Relaxed structures from a DFT study of the bcc Mo(110) / 3 atomic planes of Ta-terminated rock-salt TaN(111) / hcp Ru(0001) junction

They can include metastable forms and reference structures, such as a clean host or a free molecule. Learned potentials proposed many of the starting structures, and made any amorphous part.

The stack (Mo50N9Ru60Ta18), relaxed in r2SCAN under constraints:
137
Lattice="5.3128 0 0 -2.5377 13.7332 0 0 0 38" pbc="T T F"
Mo 3.858 0.687 6.5
Mo 0.948 2.06 6.5
Mo 3.35 3.433 6.5
Mo 0.44 4.807 6.5
Mo 2.843 6.18 6.5
Mo -0.068 7.553 6.5
Mo 2.335 8.927 6.5
Mo -0.575 10.3 6.5
Mo 1.828 11.673 6.5
Mo -1.083 13.047 6.5
Mo 0 0 8.69
Mo 2.403 1.373 8.69
Mo -0.508 2.747 8.69
Mo 1.895 4.12 8.69
Mo -1.015 5.493 8.69
Mo 1.388 6.867 8.69
Mo -1.523 8.24 8.69
Mo 0.88 9.613 8.69
Mo -2.03 10.987 8.69
Mo 0.373 12.36 8.69
Mo 3.851 0.691 10.879
Mo 0.932 2.07 10.88
Mo 3.331 3.441 10.89
Mo 0.426 4.81 10.896
Mo 2.839 6.179 10.898
Mo -0.06 7.546 10.897
Mo 2.348 8.915 10.893
Mo -0.561 10.285 10.886
Mo 1.837 11.658 10.883
Mo -1.08 13.041 10.882
Mo 0.393 12.347 13.045
Mo 2.773 13.726 13.036
Mo 2.376 1.372 13.055
Mo 4.767 2.757 13.068
Mo 1.86 4.126 13.088
Mo 4.28 5.488 13.106
Mo 1.393 6.85 13.106
Mo -1.495 8.213 13.098
Mo 0.918 9.583 13.083
Mo -1.995 10.966 13.068
Mo 3.778 0.696 15.213
Mo 0.805 2.052 15.222
Mo -0.427 10.289 15.244
Mo 1.942 11.66 15.225
Mo 3.197 3.404 15.269
Mo 0.338 4.771 15.306
Mo 2.819 6.156 15.312
Mo -0.006 7.546 15.307
Mo 2.462 8.921 15.279
Mo -1.057 13.044 15.25
Ta 1.585 0.861 17.585
Ta 4.293 2.413 17.568
Ta 1.611 3.933 17.578
Ta 4.188 5.416 17.576
Ta 1.446 6.904 17.569
Ta -1.269 8.41 17.565
Ta 1.357 9.925 17.557
Ta -1.252 11.472 17.582
Ta 1.563 13.037 17.583
N 0.668 2.397 18.844
N 3.228 6.922 18.837
N 0.582 11.542 18.751
N 3.286 0.896 18.945
N 3.306 3.897 18.948
N 0.547 8.46 18.901
N 3.2 9.993 18.895
N -1.981 13.096 18.884
N 0.616 5.421 18.969
Ta 5.042 0.905 20.191
Ta 2.325 2.397 20.204
Ta -0.243 3.863 20.207
Ta 2.419 5.477 20.219
Ta -0.344 6.985 20.205
Ta 2.37 8.452 20.182
Ta -0.267 10.076 20.18
Ta 2.332 11.572 20.175
Ta -0.212 13.035 20.168
Ru 4.453 0.006 22.416
Ru 1.836 0.205 22.41
Ru 1.833 4.577 22.424
Ru -0.782 4.777 22.433
Ru 0.716 6.948 22.429
Ru 3.252 6.968 22.448
Ru -0.786 9.158 22.42
Ru 1.906 9.364 22.419
Ru -1.909 11.521 22.412
Ru 0.628 11.547 22.425
Ru 0.57 2.388 22.455
Ru 3.344 2.37 22.452
Ru 0.511 0.843 24.622
Ru 3.196 0.849 24.601
Ru 1.907 3.123 24.629
Ru 4.556 3.171 24.629
Ru 0.579 5.434 24.608
Ru 3.209 5.429 24.627
Ru -0.714 7.701 24.625
Ru 1.938 7.749 24.623
Ru 0.587 10.006 24.618
Ru 3.271 10.011 24.597
Ru -0.684 12.322 24.614
Ru 1.979 12.276 24.618
Ru 0.555 2.379 26.749
Ru 0.632 11.538 26.745
Ru 1.861 0.095 26.762
Ru 4.514 0.085 26.76
Ru 3.219 2.379 26.765
Ru -0.755 4.675 26.767
Ru 1.899 4.665 26.765
Ru 0.601 6.96 26.764
Ru 3.25 6.961 26.751
Ru -0.72 9.244 26.761
Ru 1.939 9.254 26.763
Ru -2.018 11.536 26.763
Ru 0.539 0.853 28.907
Ru 3.195 0.853 28.907
Ru 1.887 3.142 28.907
Ru 4.543 3.142 28.907
Ru 0.578 5.431 28.907
Ru 3.235 5.431 28.907
Ru -0.73 7.72 28.907
Ru 1.926 7.72 28.907
Ru 0.618 10.009 28.907
Ru 3.274 10.009 28.907
Ru -0.691 12.297 28.907
Ru 1.966 12.297 28.907
Ru 1.864 0.092 31.062
Ru 4.52 0.092 31.062
Ru 0.556 2.381 31.062
Ru 3.212 2.381 31.062
Ru -0.753 4.67 31.062
Ru 1.904 4.67 31.062
Ru 0.595 6.959 31.062
Ru 3.252 6.959 31.062
Ru -0.713 9.248 31.062
Ru 1.943 9.248 31.062
Ru -2.022 11.537 31.062
Ru 0.635 11.537 31.062

The stack (Mo50N9Ru60Ta18), relaxed in r2SCAN under constraints:
137
Lattice="5.3128 0 0 -2.5377 13.7332 0 0 0 38" pbc="T T F"
Mo 3.858 0.687 6.5
Mo 0.948 2.06 6.5
Mo 3.35 3.433 6.5
Mo 0.44 4.807 6.5
Mo 2.843 6.18 6.5
Mo -0.068 7.553 6.5
Mo 2.335 8.927 6.5
Mo -0.575 10.3 6.5
Mo 1.828 11.673 6.5
Mo -1.083 13.047 6.5
Mo 0 0 8.69
Mo 2.403 1.373 8.69
Mo -0.508 2.747 8.69
Mo 1.895 4.12 8.69
Mo -1.015 5.493 8.69
Mo 1.388 6.867 8.69
Mo -1.523 8.24 8.69
Mo 0.88 9.613 8.69
Mo -2.03 10.987 8.69
Mo 0.373 12.36 8.69
Mo 3.865 0.68 10.896
Mo 0.962 2.049 10.893
Mo 3.366 3.42 10.886
Mo 0.45 4.792 10.882
Mo 2.846 6.174 10.882
Mo -0.073 7.559 10.88
Mo 2.322 8.936 10.88
Mo -0.592 10.308 10.889
Mo 1.815 11.677 10.895
Mo -1.086 13.046 10.896
Mo -0.991 5.484 13.048
Mo 1.391 6.859 13.036
Mo 2.43 1.35 13.09
Mo -0.469 2.717 13.081
Mo 1.932 4.098 13.07
Mo 3.769 8.241 13.052
Mo 0.845 9.627 13.067
Mo 3.248 10.995 13.081
Mo 0.355 12.357 13.103
Mo -2.535 13.716 13.104
Mo 3.498 3.426 15.241
Mo 0.567 4.786 15.226
Mo 2.885 6.182 15.247
Mo -0.131 7.568 15.219
Mo 2.206 8.921 15.219
Mo 3.91 0.678 15.303
Mo 1.064 2.05 15.276
Mo -0.722 10.279 15.262
Mo 1.723 11.64 15.302
Mo -1.111 13.027 15.308
Ta 2.629 1.533 17.537
Ta 0.051 0.036 17.576
Ta -0.047 3.057 17.568
Ta 2.66 4.603 17.582
Ta 0.141 6.156 17.562
Ta 2.944 7.726 17.604
Ta 0.353 9.264 17.576
Ta 2.991 10.792 17.551
Ta 0.252 12.285 17.595
N 1.774 3.122 18.817
N -0.841 4.659 18.806
N 1.934 6.226 18.831
N 1.821 0.057 18.9
N 4.458 1.589 18.861
N -0.652 7.768 18.886
N 2.024 9.248 18.908
N -0.605 10.761 18.898
N 1.989 12.284 18.911
Ta 3.597 0.153 20.194
Ta 0.998 1.638 20.181
Ta 3.555 3.13 20.159
Ta 0.936 4.732 20.151
Ta 3.726 6.208 20.171
Ta 1.05 7.667 20.182
Ta -1.565 9.3 20.176
Ta 1.157 10.767 20.207
Ta -1.574 12.258 20.194
Ru -0.076 1.584 22.441
Ru 1.495 3.804 22.423
Ru 4.119 4.023 22.432
Ru 2.636 6.167 22.44
Ru 0.01 10.742 22.443
Ru 2.726 1.608 22.459
Ru 0.113 6.189 22.46
Ru -1.128 8.381 22.457
Ru 1.497 8.605 22.467
Ru 2.807 10.759 22.471
Ru 1.572 12.957 22.47
Ru -1.115 13.181 22.463
Ru 0.048 0.082 24.605
Ru 2.731 0.073 24.635
Ru 1.373 2.352 24.627
Ru 4.045 2.397 24.628
Ru 0.115 4.649 24.63
Ru 2.742 4.655 24.59
Ru -1.244 6.919 24.633
Ru 1.429 6.969 24.633
Ru 0.122 9.234 24.605
Ru 2.808 9.226 24.634
Ru 1.455 11.501 24.642
Ru -1.187 11.551 24.641
Ru 0.058 1.606 26.771
Ru 2.72 1.608 26.751
Ru 1.415 3.891 26.771
Ru 4.071 3.902 26.771
Ru 0.104 6.182 26.753
Ru 2.753 6.18 26.77
Ru -1.202 8.465 26.773
Ru 1.454 8.477 26.776
Ru 0.137 10.758 26.771
Ru 2.801 10.76 26.755
Ru 1.495 13.046 26.776
Ru -1.162 13.057 26.776
Ru 0.05 0.078 28.918
Ru 2.706 0.078 28.918
Ru 1.398 2.367 28.918
Ru 4.054 2.367 28.918
Ru 0.089 4.656 28.918
Ru 2.746 4.656 28.918
Ru -1.219 6.944 28.918
Ru 1.437 6.944 28.918
Ru 0.129 9.233 28.918
Ru 2.785 9.233 28.918
Ru -1.179 11.522 28.918
Ru 1.477 11.522 28.918
Ru 0.067 1.606 31.073
Ru 2.723 1.606 31.073
Ru 1.415 3.895 31.073
Ru 4.071 3.895 31.073
Ru 0.106 6.184 31.073
Ru 2.763 6.184 31.073
Ru -1.202 8.472 31.073
Ru 1.454 8.472 31.073
Ru 0.146 10.761 31.073
Ru 2.802 10.761 31.073
Ru -1.162 13.05 31.073
Ru 1.494 13.05 31.073

The stack (Mo50N9Ru60Ta18), relaxed in r2SCAN under constraints:
137
Lattice="5.3128 0 0 -2.5377 13.7332 0 0 0 38" pbc="T T F"
Mo 3.858 0.687 6.5
Mo 0.948 2.06 6.5
Mo 3.35 3.433 6.5
Mo 0.44 4.807 6.5
Mo 2.843 6.18 6.5
Mo -0.068 7.553 6.5
Mo 2.335 8.927 6.5
Mo -0.575 10.3 6.5
Mo 1.828 11.673 6.5
Mo -1.083 13.047 6.5
Mo 0 0 8.69
Mo 2.403 1.373 8.69
Mo -0.508 2.747 8.69
Mo 1.895 4.12 8.69
Mo -1.015 5.493 8.69
Mo 1.388 6.867 8.69
Mo -1.523 8.24 8.69
Mo 0.88 9.613 8.69
Mo -2.03 10.987 8.69
Mo 0.373 12.36 8.69
Mo 3.866 0.675 10.882
Mo 0.948 2.058 10.882
Mo 3.343 3.442 10.879
Mo 0.423 4.821 10.879
Mo 2.823 6.191 10.89
Mo -0.082 7.561 10.897
Mo 2.331 8.929 10.898
Mo -0.568 10.296 10.897
Mo 1.84 11.664 10.893
Mo -1.07 13.034 10.886
Mo 2.422 1.368 13.043
Mo 4.801 2.747 13.034
Mo 1.866 4.126 13.055
Mo 4.257 5.511 13.068
Mo 1.351 6.879 13.088
Mo 3.772 8.241 13.106
Mo 0.884 9.603 13.108
Mo -2.003 10.966 13.098
Mo 0.409 12.337 13.082
Mo -2.504 13.719 13.067
Mo 3.968 0.685 15.222
Mo 0.968 2.07 15.248
Mo 3.266 3.453 15.21
Mo 0.294 4.807 15.222
Mo -0.935 13.046 15.24
Mo 2.687 6.158 15.27
Mo -0.17 7.526 15.308
Mo 2.312 8.911 15.313
Mo -0.511 10.303 15.306
Mo 1.956 11.679 15.278
Ta 0.787 0.502 17.579
Ta 3.603 2.067 17.581
Ta 1.087 3.625 17.582
Ta 3.794 5.175 17.567
Ta 1.109 6.696 17.578
Ta 3.685 8.18 17.575
Ta 0.944 9.667 17.567
Ta -1.772 11.173 17.561
Ta 0.857 12.688 17.554
N 2.621 0.572 18.755
N 0.17 5.16 18.849
N 2.727 9.688 18.841
N 0.058 2.126 18.885
N 2.789 3.66 18.943
N 2.808 6.659 18.946
N 0.047 11.223 18.899
N 2.701 12.756 18.893
N 0.115 8.185 18.966
Ta 4.375 0.6 20.183
Ta 1.826 2.073 20.171
Ta 4.543 3.668 20.196
Ta 1.831 5.16 20.213
Ta -0.743 6.631 20.215
Ta 1.917 8.237 20.222
Ta -0.839 9.747 20.213
Ta 1.867 11.22 20.19
Ta -0.767 12.836 20.185
Ru 0.146 0.563 22.388
Ru 2.67 0.585 22.395
Ru 3.953 2.767 22.395
Ru 1.334 2.985 22.384
Ru 2.861 5.145 22.434
Ru 0.075 5.158 22.427
Ru 1.335 7.34 22.403
Ru -1.285 7.557 22.413
Ru 0.233 9.723 22.404
Ru 2.758 9.738 22.419
Ru -1.287 11.921 22.399
Ru 1.402 12.146 22.396
Ru 4.027 1.305 24.63
Ru 1.366 1.372 24.628
Ru 0.002 3.617 24.629
Ru 2.697 3.621 24.606
Ru 1.415 5.882 24.639
Ru 4.069 5.955 24.643
Ru 0.08 8.205 24.614
Ru 2.701 8.202 24.637
Ru -1.207 10.462 24.637
Ru 1.452 10.531 24.637
Ru 0.077 12.778 24.624
Ru 2.773 12.782 24.601
Ru 0.027 2.099 26.806
Ru 2.684 2.099 26.797
Ru 1.377 4.385 26.796
Ru 4.032 4.386 26.799
Ru 0.069 6.679 26.801
Ru 2.724 6.678 26.814
Ru -1.239 8.966 26.799
Ru 1.415 8.967 26.798
Ru 0.107 11.257 26.809
Ru 2.763 11.258 26.798
Ru -1.202 13.544 26.795
Ru 1.455 13.543 26.795
Ru 1.351 1.337 28.93
Ru 4.008 1.337 28.93
Ru 0.043 3.626 28.93
Ru 2.699 3.626 28.93
Ru 1.391 5.915 28.93
Ru 4.047 5.915 28.93
Ru 0.082 8.204 28.93
Ru 2.739 8.204 28.93
Ru -1.226 10.493 28.93
Ru 1.43 10.493 28.93
Ru 0.122 12.782 28.93
Ru 2.778 12.782 28.93
Ru 0.026 2.098 31.085
Ru 2.682 2.098 31.085
Ru 1.374 4.387 31.085
Ru 4.03 4.387 31.085
Ru 0.066 6.676 31.085
Ru 2.722 6.676 31.085
Ru -1.243 8.965 31.085
Ru 1.414 8.965 31.085
Ru 0.105 11.254 31.085
Ru 2.762 11.254 31.085
Ru -1.203 13.543 31.085
Ru 1.453 13.543 31.085

One of the parted halves (Mo50), relaxed in r2SCAN with the first 20 atoms held:
50
Lattice="5.3128 0 0 -2.5377 13.7332 0 0 0 38" pbc="T T F"
Mo 3.858 0.687 6.5
Mo 0.948 2.06 6.5
Mo 3.35 3.433 6.5
Mo 0.44 4.807 6.5
Mo 2.843 6.18 6.5
Mo -0.068 7.553 6.5
Mo 2.335 8.927 6.5
Mo -0.575 10.3 6.5
Mo 1.828 11.673 6.5
Mo -1.083 13.047 6.5
Mo 0 0 8.69
Mo 2.403 1.373 8.69
Mo -0.508 2.747 8.69
Mo 1.895 4.12 8.69
Mo -1.015 5.493 8.69
Mo 1.388 6.867 8.69
Mo -1.523 8.24 8.69
Mo 0.88 9.613 8.69
Mo -2.03 10.987 8.69
Mo 0.373 12.36 8.69
Mo 3.857 0.687 10.886
Mo 0.947 2.06 10.886
Mo 3.35 3.434 10.886
Mo 0.44 4.807 10.886
Mo 2.842 6.18 10.885
Mo -0.068 7.553 10.885
Mo 2.335 8.927 10.885
Mo -0.575 10.3 10.885
Mo 1.827 11.674 10.886
Mo -1.083 13.046 10.885
Mo 0 0 13.099
Mo 2.402 1.373 13.098
Mo -0.508 2.747 13.099
Mo 1.895 4.12 13.098
Mo -1.015 5.494 13.099
Mo 1.388 6.867 13.098
Mo -1.523 8.24 13.099
Mo 0.88 9.613 13.098
Mo -2.031 10.987 13.099
Mo 0.372 12.36 13.098
Mo 3.857 0.686 15.164
Mo 0.947 2.061 15.164
Mo 3.35 3.432 15.164
Mo 0.44 4.81 15.164
Mo 2.843 6.18 15.164
Mo -0.067 7.556 15.164
Mo 2.334 8.926 15.164
Mo -0.575 10.3 15.163
Mo 1.827 11.673 15.164
Mo -1.083 13.047 15.164

One of the parted halves (N9Ru60Ta18), relaxed in r2SCAN with the first 24 atoms held:
87
Lattice="5.3128 0 0 -2.5377 13.7332 0 0 0 38" pbc="T T F"
Ru 0.539 0.853 28.907
Ru 3.195 0.853 28.907
Ru 1.887 3.142 28.907
Ru 4.543 3.142 28.907
Ru 0.578 5.431 28.907
Ru 3.235 5.431 28.907
Ru -0.73 7.72 28.907
Ru 1.926 7.72 28.907
Ru 0.618 10.009 28.907
Ru 3.274 10.009 28.907
Ru -0.691 12.297 28.907
Ru 1.966 12.297 28.907
Ru 1.864 0.092 31.062
Ru 4.52 0.092 31.062
Ru 0.556 2.381 31.062
Ru 3.212 2.381 31.062
Ru -0.753 4.67 31.062
Ru 1.904 4.67 31.062
Ru 0.595 6.959 31.062
Ru 3.252 6.959 31.062
Ru -0.713 9.248 31.062
Ru 1.943 9.248 31.062
Ru -2.022 11.537 31.062
Ru 0.635 11.537 31.062
Ta 1.445 0.841 17.655
Ta 4.096 2.373 17.653
Ta 1.468 3.911 17.653
Ta 4.141 5.418 17.656
Ta 1.478 6.95 17.653
Ta -1.149 8.489 17.653
Ta 1.524 9.996 17.656
Ta -1.138 11.528 17.653
Ta 1.548 13.068 17.653
N 0.562 2.38 18.83
N 3.258 6.958 18.831
N 0.641 11.535 18.83
N 3.228 3.904 18.935
N 0.611 8.482 18.935
N -2.005 13.059 18.934
N 3.207 0.856 18.96
N 0.59 5.434 18.96
N 3.287 10.012 18.96
Ta 5.01 0.901 20.2
Ta 2.273 2.394 20.199
Ta -0.293 3.859 20.192
Ta 2.393 5.479 20.2
Ta -0.343 6.971 20.199
Ta 2.403 8.437 20.192
Ta -0.224 10.057 20.2
Ta 2.353 11.549 20.199
Ta -0.213 13.015 20.192
Ru 1.821 0.206 22.433
Ru 3.336 2.364 22.436
Ru 1.821 4.572 22.431
Ru -0.795 4.784 22.432
Ru 0.719 6.942 22.436
Ru -0.796 9.149 22.431
Ru 1.901 9.362 22.432
Ru -1.898 11.52 22.436
Ru 1.9 13.727 22.43
Ru 0.551 2.386 22.45
Ru 3.247 6.963 22.451
Ru 0.63 11.541 22.45
Ru 0.502 0.846 24.62
Ru 3.191 0.852 24.601
Ru 1.901 3.118 24.621
Ru 4.551 3.17 24.621
Ru 0.574 5.43 24.602
Ru 3.199 5.424 24.619
Ru -0.716 7.696 24.621
Ru 1.934 7.748 24.621
Ru 0.582 10.001 24.619
Ru 3.27 10.008 24.602
Ru -0.683 12.326 24.621
Ru 1.98 12.273 24.621
Ru 1.859 0.097 26.765
Ru 4.512 0.085 26.764
Ru 0.552 2.38 26.751
Ru 3.217 2.38 26.765
Ru -0.758 4.675 26.765
Ru 1.895 4.663 26.764
Ru 0.6 6.957 26.765
Ru 3.248 6.958 26.751
Ru -0.722 9.24 26.764
Ru 1.938 9.253 26.765
Ru -2.016 11.535 26.765
Ru 0.631 11.536 26.751

One of the parted halves (Mo50N9Ta18), relaxed in r2SCAN with the first 20 atoms held:
77
Lattice="5.3128 0 0 -2.5377 13.7332 0 0 0 38" pbc="T T F"
Mo 3.858 0.687 6.5
Mo 0.948 2.06 6.5
Mo 3.35 3.433 6.5
Mo 0.44 4.807 6.5
Mo 2.843 6.18 6.5
Mo -0.068 7.553 6.5
Mo 2.335 8.927 6.5
Mo -0.575 10.3 6.5
Mo 1.828 11.673 6.5
Mo -1.083 13.047 6.5
Mo 0 0 8.69
Mo 2.403 1.373 8.69
Mo -0.508 2.747 8.69
Mo 1.895 4.12 8.69
Mo -1.015 5.493 8.69
Mo 1.388 6.867 8.69
Mo -1.523 8.24 8.69
Mo 0.88 9.613 8.69
Mo -2.03 10.987 8.69
Mo 0.373 12.36 8.69
Mo 3.853 0.691 10.881
Mo 0.932 2.071 10.879
Mo 3.33 3.443 10.885
Mo 0.426 4.813 10.891
Mo 2.839 6.184 10.894
Mo -0.061 7.553 10.898
Mo 2.349 8.921 10.896
Mo -0.558 10.291 10.89
Mo 1.841 11.664 10.885
Mo -1.077 13.041 10.884
Mo 0.007 0 13.042
Mo 2.382 1.385 13.049
Mo 4.767 2.772 13.06
Mo 1.855 4.138 13.076
Mo 4.27 5.494 13.092
Mo 1.385 6.854 13.095
Mo -1.498 8.222 13.091
Mo 0.921 9.595 13.086
Mo -1.988 10.971 13.079
Mo 0.401 12.352 13.059
Mo 3.809 0.719 15.21
Mo 0.806 2.085 15.21
Mo 1.976 11.667 15.248
Mo -0.997 13.062 15.245
Mo 3.194 3.434 15.263
Mo 0.332 4.801 15.296
Mo 2.809 6.176 15.304
Mo -0.027 7.548 15.296
Mo 2.436 8.908 15.278
Mo -0.433 10.281 15.261
Ta 1.579 0.94 17.571
Ta 4.301 2.477 17.559
Ta 1.616 3.991 17.575
Ta 4.201 5.48 17.587
Ta 1.467 6.977 17.59
Ta -1.249 8.489 17.586
Ta 1.39 10.022 17.582
Ta -1.226 11.563 17.597
Ta 1.55 13.111 17.583
N 3.211 10.063 18.823
N 0.589 11.622 18.804
N -1.978 13.195 18.817
N 3.298 0.975 18.861
N 0.669 2.468 18.882
N 3.326 3.968 18.894
N 0.636 5.487 18.896
N 3.255 7.011 18.88
N 0.566 8.536 18.851
Ta 5.006 0.93 20.109
Ta 2.384 2.451 20.116
Ta -0.247 3.98 20.119
Ta 2.412 5.521 20.115
Ta -0.263 7.063 20.111
Ta 2.376 8.601 20.103
Ta -0.284 10.126 20.086
Ta 2.387 11.639 20.072
Ta -0.231 13.149 20.085

One of the parted halves (Ru60), relaxed in r2SCAN with the first 24 atoms held:
60
Lattice="5.3128 0 0 -2.5377 13.7332 0 0 0 38" pbc="T T F"
Ru 0.539 0.853 28.907
Ru 3.195 0.853 28.907
Ru 1.887 3.142 28.907
Ru 4.543 3.142 28.907
Ru 0.578 5.431 28.907
Ru 3.235 5.431 28.907
Ru -0.73 7.72 28.907
Ru 1.926 7.72 28.907
Ru 0.618 10.009 28.907
Ru 3.274 10.009 28.907
Ru -0.691 12.297 28.907
Ru 1.966 12.297 28.907
Ru 1.864 0.092 31.062
Ru 4.52 0.092 31.062
Ru 0.556 2.381 31.062
Ru 3.212 2.381 31.062
Ru -0.753 4.67 31.062
Ru 1.904 4.67 31.062
Ru 0.595 6.959 31.062
Ru 3.252 6.959 31.062
Ru -0.713 9.248 31.062
Ru 1.943 9.248 31.062
Ru -2.022 11.537 31.062
Ru 0.635 11.537 31.062
Ru 1.865 0.093 22.502
Ru 4.522 0.092 22.502
Ru 0.557 2.382 22.503
Ru 3.214 2.381 22.503
Ru -0.752 4.669 22.502
Ru 1.905 4.671 22.503
Ru 0.596 6.96 22.503
Ru 3.254 6.959 22.503
Ru -0.712 9.247 22.502
Ru 1.945 9.249 22.503
Ru -2.019 11.537 22.503
Ru 0.636 11.537 22.503
Ru 0.539 0.852 24.586
Ru 3.195 0.853 24.585
Ru 1.887 3.141 24.585
Ru 4.543 3.142 24.586
Ru 0.578 5.43 24.586
Ru 3.235 5.43 24.586
Ru -0.73 7.719 24.586
Ru 1.926 7.719 24.584
Ru 0.618 10.008 24.586
Ru 3.275 10.008 24.586
Ru -0.69 12.297 24.585
Ru 1.966 12.297 24.585
Ru 1.859 0.089 26.754
Ru 4.515 0.089 26.754
Ru 0.55 2.378 26.755
Ru 3.207 2.378 26.755
Ru -0.758 4.667 26.754
Ru 1.899 4.667 26.754
Ru 0.59 6.956 26.754
Ru 3.246 6.956 26.754
Ru -0.718 9.245 26.754
Ru 1.938 9.245 26.755
Ru -2.027 11.533 26.754
Ru 0.63 11.533 26.755
